Relaxed surfaces of Bi2Y2Ni (R3m)

Miller indices refer to the conventional cell with roughly a = 4.4 Å, c = 43.5 Å. A slab's termination, or an adsorbate's site, needn't be the most stable one. Unless it was free, the lattice is the bulk crystal's, which may come from another functional.

A (01-18) slab (12 Bi, 6 Ni and 12 Y atoms), relaxed in RPBE with the first 19 atoms held:
30
Lattice="4.6056 0 0 0 18.2777 0 0 0 25.0709" pbc="T T F"
Ni 0 11.327 6.765
Bi 2.303 2.158 7.921
Bi 2.303 6.654 7.863
Bi 2.303 11.312 7.941
Y 0 8.865 8.014
Bi 2.303 15.964 8.001
Y 0 13.753 8.077
Y 0 4.396 8.183
Y 0 18.219 8.266
Ni 2.303 9 9.644
Ni 2.303 13.625 9.684
Bi 0 4.37 11.235
Y 2.303 6.588 11.188
Bi 0 8.957 11.248
Y 2.303 2.134 11.27
Y 2.303 11.28 11.275
Bi 0 13.61 11.308
Y 2.303 15.949 11.347
Bi 0 18.169 11.3
Ni 0 6.639 12.87
Ni 0 11.362 12.927
Y 0 4.216 14.336
Y 0 18.14 14.348
Y 0 8.968 14.41
Y 0 13.743 14.423
Bi 2.303 2.048 14.599
Bi 2.303 6.531 14.604
Bi 2.303 11.409 14.679
Bi 2.303 15.924 14.652
Ni 2.303 8.953 15.704

A (01-18) slab (12 Bi, 6 Ni and 12 Y atoms), relaxed in RPBE with the first 19 atoms held:
30
Lattice="4.6056 0 0 0 18.2777 0 0 0 25.0709" pbc="T T F"
Ni 2.303 8.95 6.848
Bi 2.303 11.403 7.892
Bi 2.303 15.918 7.92
Bi 2.303 2.047 7.973
Bi 2.303 6.53 7.961
Y 0 8.964 8.142
Y 0 4.216 8.237
Y 0 13.731 8.152
Y 0 18.135 8.222
Ni 0 11.304 9.644
Ni 0 6.679 9.684
Y 2.303 15.949 11.224
Y 2.303 2.134 11.301
Bi 0 4.37 11.336
Bi 0 8.957 11.323
Y 2.303 11.28 11.296
Bi 0 13.61 11.263
Bi 0 18.169 11.271
Y 2.303 6.588 11.383
Ni 2.303 8.973 12.923
Ni 2.303 13.63 12.853
Y 0 18.21 14.304
Y 0 4.389 14.387
Y 0 13.745 14.485
Bi 2.303 2.151 14.649
Y 0 8.856 14.556
Bi 2.303 11.305 14.624
Bi 2.303 15.953 14.567
Bi 2.303 6.647 14.71
Ni 0 11.321 15.797

A (01-18) slab with H added as an adsorbate (24 Bi, 1 H, 12 Ni and 24 Y atoms), relaxed in RPBE with the first 38 atoms held:
61
Lattice="9.2112 0 0 0 18.2777 0 0 0 25.0709" pbc="T T F"
Ni 2.303 8.95 6.848
Ni 6.908 8.95 6.848
Bi 2.303 11.403 7.892
Bi 6.908 11.403 7.892
Bi 2.303 15.918 7.92
Bi 6.908 15.918 7.92
Bi 2.303 2.047 7.973
Bi 6.908 2.047 7.973
Bi 2.303 6.53 7.961
Bi 6.908 6.53 7.961
Y 0 8.964 8.142
Y 4.606 8.964 8.142
Y 0 4.216 8.237
Y 4.606 4.216 8.237
Y 0 13.731 8.152
Y 4.606 13.731 8.152
Y 0 18.135 8.222
Y 4.606 18.135 8.222
Ni 0 11.304 9.644
Ni 4.606 11.304 9.644
Ni 0 6.679 9.684
Ni 4.606 6.679 9.684
Y 2.303 15.949 11.224
Y 6.908 15.949 11.224
Y 2.303 2.134 11.301
Y 6.908 2.134 11.301
Bi 0 4.37 11.336
Bi 4.606 4.37 11.336
Bi 0 8.957 11.323
Bi 4.606 8.957 11.323
Y 2.303 11.28 11.296
Y 6.908 11.28 11.296
Bi 0 13.61 11.263
Bi 4.606 13.61 11.263
Bi 0 18.169 11.271
Bi 4.606 18.169 11.271
Y 2.303 6.588 11.383
Y 6.908 6.588 11.383
Ni 2.319 8.976 12.926
Ni 6.892 8.976 12.926
Ni 2.294 13.624 12.857
Ni 6.917 13.624 12.857
Y 0 18.182 14.308
Y 4.606 18.194 14.309
Y 0 4.389 14.394
Y 4.606 4.372 14.392
Y 0 13.726 14.491
Y 4.606 13.727 14.473
Bi 2.297 2.137 14.637
Bi 6.914 2.137 14.637
Y 4.606 8.892 14.555
Bi 2.259 11.328 14.604
Bi 6.952 11.328 14.604
Bi 2.308 15.948 14.557
Bi 6.903 15.948 14.557
Bi 2.336 6.613 14.677
Bi 6.876 6.613 14.677
Y 0 8.778 14.678
Ni 4.606 11.348 15.781
Ni 0 11.09 15.895
H 0 9.691 16.703

A (01-18) slab with H added as an adsorbate (24 Bi, 1 H, 12 Ni and 24 Y atoms), relaxed in RPBE with the first 38 atoms held:
61
Lattice="9.2112 0 0 0 18.2777 0 0 0 25.0709" pbc="T T F"
Ni 0 11.327 6.765
Ni 4.606 11.327 6.765
Bi 2.303 2.158 7.921
Bi 6.908 2.158 7.921
Bi 2.303 6.654 7.863
Bi 6.908 6.654 7.863
Bi 2.303 11.312 7.941
Bi 6.908 11.312 7.941
Y 0 8.865 8.014
Y 4.606 8.865 8.014
Bi 2.303 15.964 8.001
Bi 6.908 15.964 8.001
Y 0 13.753 8.077
Y 4.606 13.753 8.077
Y 0 4.396 8.183
Y 4.606 4.396 8.183
Y 0 18.219 8.266
Y 4.606 18.219 8.266
Ni 2.303 9 9.644
Ni 6.908 9 9.644
Ni 2.303 13.625 9.684
Ni 6.908 13.625 9.684
Bi 0 4.37 11.235
Bi 4.606 4.37 11.235
Y 2.303 6.588 11.188
Y 6.908 6.588 11.188
Bi 0 8.957 11.248
Bi 4.606 8.957 11.248
Y 2.303 2.134 11.27
Y 6.908 2.134 11.27
Y 2.303 11.28 11.275
Y 6.908 11.28 11.275
Bi 0 13.61 11.308
Bi 4.606 13.61 11.308
Y 2.303 15.949 11.347
Y 6.908 15.949 11.347
Bi 0 18.169 11.3
Bi 4.606 18.169 11.3
Ni 4.603 6.648 12.868
Ni 9.209 6.622 12.872
Ni 4.601 11.354 12.926
Ni 9.209 11.381 12.934
Y 0.014 4.244 14.348
Y 4.584 4.235 14.339
Y 4.594 8.97 14.422
Y 0.014 13.718 14.436
Y 4.584 13.722 14.428
Y 4.613 18.137 14.352
Y 9.197 18.137 14.353
Y 9.138 8.973 14.469
Bi 2.298 2.047 14.59
Bi 6.907 2.065 14.58
Bi 6.879 6.54 14.596
Bi 2.321 6.591 14.572
Bi 2.299 15.931 14.644
Bi 6.906 15.913 14.64
Bi 2.318 11.353 14.653
Bi 6.877 11.407 14.673
Ni 2.074 8.936 15.834
Ni 6.858 8.954 15.789
H 0.622 9.009 16.583

A (01-18) slab with H added as an adsorbate (24 Bi, 1 H, 12 Ni and 24 Y atoms), relaxed in RPBE with the first 38 atoms held:
61
Lattice="9.2112 0 0 0 18.2777 0 0 0 25.0709" pbc="T T F"
Ni 0 11.327 6.765
Ni 4.606 11.327 6.765
Bi 2.303 2.158 7.921
Bi 6.908 2.158 7.921
Bi 2.303 6.654 7.863
Bi 6.908 6.654 7.863
Bi 2.303 11.312 7.941
Bi 6.908 11.312 7.941
Y 0 8.865 8.014
Y 4.606 8.865 8.014
Bi 2.303 15.964 8.001
Bi 6.908 15.964 8.001
Y 0 13.753 8.077
Y 4.606 13.753 8.077
Y 0 4.396 8.183
Y 4.606 4.396 8.183
Y 0 18.219 8.266
Y 4.606 18.219 8.266
Ni 2.303 9 9.644
Ni 6.908 9 9.644
Ni 2.303 13.625 9.684
Ni 6.908 13.625 9.684
Bi 0 4.37 11.235
Bi 4.606 4.37 11.235
Y 2.303 6.588 11.188
Y 6.908 6.588 11.188
Bi 0 8.957 11.248
Bi 4.606 8.957 11.248
Y 2.303 2.134 11.27
Y 6.908 2.134 11.27
Y 2.303 11.28 11.275
Y 6.908 11.28 11.275
Bi 0 13.61 11.308
Bi 4.606 13.61 11.308
Y 2.303 15.949 11.347
Y 6.908 15.949 11.347
Bi 0 18.169 11.3
Bi 4.606 18.169 11.3
Ni 0 6.593 12.846
Ni 4.606 6.688 12.91
Ni 0 11.413 12.915
Ni 4.606 11.315 12.961
Y 4.606 4.253 14.343
Y 0 8.974 14.324
Y 0 4.241 14.35
Y 0 13.722 14.439
Y 4.606 13.703 14.432
Y 0 18.137 14.353
Y 4.606 18.138 14.352
Y 4.606 8.968 14.531
Bi 2.305 2.06 14.586
Bi 6.906 2.06 14.586
Bi 2.305 6.584 14.604
Bi 6.906 6.584 14.604
Bi 2.307 15.918 14.643
Bi 6.904 15.918 14.643
Bi 2.305 11.359 14.682
Bi 6.906 11.359 14.682
Ni 1.955 8.947 15.915
Ni 7.256 8.947 15.915
H 0 8.954 16.484
